Relaxed structures: Al0.5625Ga0.4375As/In0.125Al0.75Ga0.125As on GaAs(001)

Each layer is strained to the substrate's lattice, and an alloy is one quasirandom cell.

A superlattice of the two layers (Al30As48Ga14In4), relaxed in r2SCAN:
96
Lattice="7.9917 0 0 0 7.9917 0 0 0 34.3292" pbc="T T T"
Al 0.016 0.021 0.705
Al 3.981 0.022 0.72
Al 0.016 3.979 0.707
Ga 3.982 3.979 0.754
As 1.995 0.028 2.145
As 5.998 0.004 2.108
As 6.006 3.993 2.122
As 1.984 3.972 2.159
Ga 5.996 1.998 3.542
Ga 1.996 5.994 3.538
Ga 5.995 5.994 3.533
Al 1.996 1.998 3.581
As 4.005 1.994 4.968
As 7.983 1.995 4.972
As 3.998 5.998 4.952
As 7.989 5.999 4.955
Ga 4 4.001 6.369
Ga 7.987 4.001 6.369
Al 4 7.988 6.377
Al 7.986 7.989 6.377
As 1.996 -0.001 7.782
As 1.996 3.995 7.787
As 5.994 3.995 7.792
As 5.995 7.99 7.788
Al 1.994 1.995 9.2
Al 5.997 1.993 9.205
Al 1.992 5.995 9.194
Ga 5.995 5.993 9.2
As 3.995 1.985 10.608
As 7.991 1.994 10.626
As 3.994 6.004 10.602
As 7.99 5.995 10.619
Ga 3.999 4 11.997
Al 7.987 4 12.03
Al 3.999 7.986 12.039
Al 7.987 7.985 12.045
As 2.016 4.001 13.412
As 5.973 3.997 13.429
As 2 7.978 13.448
As 5.989 7.987 13.465
Al 2.018 2.01 14.819
Ga 5.967 2.012 14.863
Ga 2.019 5.972 14.864
Ga 5.969 5.975 14.872
As 0.021 2.097 16.193
As 0.001 5.896 16.239
As 3.965 1.998 16.291
As 3.992 5.99 16.334
In 0.028 0.019 17.725
Al 3.973 0.019 17.733
Al 0.019 3.973 17.728
Al 3.974 3.974 17.737
As 5.996 3.897 19.102
As 5.901 0.095 19.186
As 1.993 3.994 19.199
As 2.097 7.99 19.286
Al 2.012 2.013 20.658
Ga 5.982 2.013 20.658
Al 2.011 5.977 20.661
In 5.981 5.972 20.653
As 0.002 2.004 22.076
As 3.994 2.013 22.097
As 0.093 5.989 22.157
As 3.9 5.987 22.181
Ga 0.011 0.016 23.534
Al 3.986 0.019 23.533
Al 0.011 3.981 23.539
Al 3.987 3.983 23.535
As 5.983 3.997 24.934
As 2.003 0.011 24.972
As 5.99 0.001 24.953
As 2.011 3.984 24.951
Al 2.012 2.01 26.365
Al 5.978 2.011 26.365
Al 2.015 5.981 26.368
Al 5.98 5.982 26.368
As 0.009 2.093 27.722
As 0.003 5.9 27.745
As 3.983 1.996 27.805
As 3.997 5.998 27.828
Al 3.978 0.016 29.248
Al 0.02 3.982 29.243
Al 3.98 3.983 29.241
In 0.026 0.014 29.256
As 5.996 3.906 30.616
As 5.897 0.094 30.715
As 2.001 3.998 30.703
As 2.106 7.989 30.806
Al 2.014 2.022 32.166
Ga 5.976 2.026 32.171
Al 2.017 5.97 32.177
In 5.978 5.968 32.179
As 0.003 2.003 33.578
As 3.991 2.02 33.616
As 0.101 5.993 33.671
As 3.899 5.979 33.709
